Relaxed crystal structures

SrCaNi(PO4)2 (P-1), relaxed in r2SCAN+U:
{"group": "P-1", "cell": {"a": 5.627, "b": 6.855, "c": 9.312, "alpha": 109.12, "beta": 101.34, "gamma": 98.41}, "sites": [["Sr", "2i", 0.23, 0.1931, 0.4343], ["Ca", "2i", 0.5139, 0.4238, 0.164], ["Ni", "2i", 0.1425, 0.852, 0.0585], ["P", "2i", 0.1134, 0.5827, 0.2746], ["P", "2i", 0.3434, 0.0339, 0.7998], ["O", "2i", 0.0838, 0.4095, 0.1109], ["O", "2i", 0.1094, 0.4578, 0.6596], ["O", "2i", 0.1335, 0.9666, 0.8737], ["O", "2i", 0.1452, 0.7997, 0.2578], ["O", "2i", 0.2353, 0.0048, 0.6301], ["O", "2i", 0.3541, 0.5664, 0.3797], ["O", "2i", 0.4557, 0.0999, 0.1906], ["O", "2i", 0.4887, 0.2646, 0.905]]}

SrCaMn(PO4)2 (P-1), relaxed in r2SCAN+U:
{"group": "P-1", "cell": {"a": 5.67, "b": 6.88, "c": 9.527, "alpha": 108.96, "beta": 101.29, "gamma": 98.74}, "sites": [["Sr", "2i", 0.2342, 0.1936, 0.4392], ["Ca", "2i", 0.4863, 0.5765, 0.8349], ["Mn", "2i", 0.1326, 0.8369, 0.0598], ["P", "2i", 0.1192, 0.5881, 0.2851], ["P", "2i", 0.3356, 0.0344, 0.7984], ["O", "2i", 0.0838, 0.427, 0.1194], ["O", "2i", 0.1096, 0.4545, 0.6574], ["O", "2i", 0.1222, 0.9639, 0.8654], ["O", "2i", 0.1682, 0.8094, 0.2779], ["O", "2i", 0.2358, 0.0049, 0.6312], ["O", "2i", 0.3517, 0.5542, 0.3815], ["O", "2i", 0.4653, 0.096, 0.1857], ["O", "2i", 0.4694, 0.2679, 0.9025]]}
